Relaxed structures: Fm-3m Co2MnGa(110) on Fm-3m Ag(110)

1 cell of Co2MnGa(110) on 2 of Ag(110), with [1-10] along [001]; the film is strained by +2.0% and +2.0% in the plane and −2.2% along its normal. The learned potential PET-MAD placed the film on the substrate, for up to three pairs of terminations. DFT then relaxed up to 6 Å on each side of the interface, with the rest of the substrate held and the rest of the film rigid, and the same atoms of each slab alone.

The interface (16 Ag, 12 Co, 6 Ga and 6 Mn atoms), relaxed in r2SCAN+rVV10:
40
Lattice="0 4.0827 0 -5.7737 0 0 0 0 35.84" pbc="T T F"
Ag -4.33 2.042 6.987
Ag -1.443 2.042 6.987
Ag -5.771 0.001 8.31
Ag -2.884 0.001 8.31
Ag -4.326 2.042 9.811
Ag -1.439 2.042 9.811
Ag -5.773 0.001 11.234
Ag -2.886 0.001 11.234
Ag -4.328 2.04 12.682
Ag -1.446 2.04 12.682
Ag -2.888 4.08 14.106
Ag -0.001 4.08 14.094
Ag -4.322 2.038 15.584
Ag -1.451 2.038 15.584
Ag -5.772 0 16.885
Ag -2.885 4.075 16.935
Mn -2.885 2.006 19.037
Ga -5.771 2.005 19.107
Co -4.379 4.046 19.052
Co -1.39 4.045 19.052
Co -4.315 2.004 21.048
Co -1.454 2.004 21.047
Ga -2.884 4.046 21.031
Mn -5.771 4.045 21.053
Ga -5.771 2.005 23.016
Mn -2.884 2.004 23.027
Co -4.323 4.046 23.023
Co -1.446 4.046 23.024
Co -4.328 2.006 24.999
Co -1.441 2.006 24.999
Mn -5.771 4.047 24.999
Ga -2.884 4.047 24.999
Ga -5.771 2.006 26.956
Mn -2.884 2.006 26.956
Co -4.328 4.047 26.956
Co -1.441 4.047 26.956
Co -4.328 2.006 28.912
Co -1.441 2.006 28.912
Mn -5.771 4.047 28.912
Ga -2.884 4.047 28.912

The strained slab of Fm-3m Co2MnGa(110) alone (12 Co, 6 Ga and 6 Mn atoms), relaxed in r2SCAN+rVV10:
24
Lattice="0 4.0827 0 -5.7737 0 0 0 0 23.04" pbc="T T F"
Co -4.36 4.045 6.501
Co -1.409 4.045 6.501
Ga -5.771 2.004 6.604
Mn -2.884 2.004 6.609
Mn -5.771 4.045 8.534
Ga -2.884 4.045 8.522
Co -4.322 2.004 8.558
Co -1.446 2.004 8.558
Ga -5.771 2.004 10.526
Mn -2.884 2.004 10.535
Co -4.315 4.045 10.525
Co -1.453 4.045 10.525
Co -4.328 2.004 12.498
Co -1.441 2.004 12.498
Mn -5.771 4.045 12.498
Ga -2.884 4.045 12.498
Ga -5.771 2.004 14.455
Mn -2.884 2.004 14.455
Co -4.328 4.045 14.455
Co -1.441 4.045 14.455
Co -4.328 2.004 16.412
Co -1.441 2.004 16.412
Mn -5.771 4.045 16.412
Ga -2.884 4.045 16.412
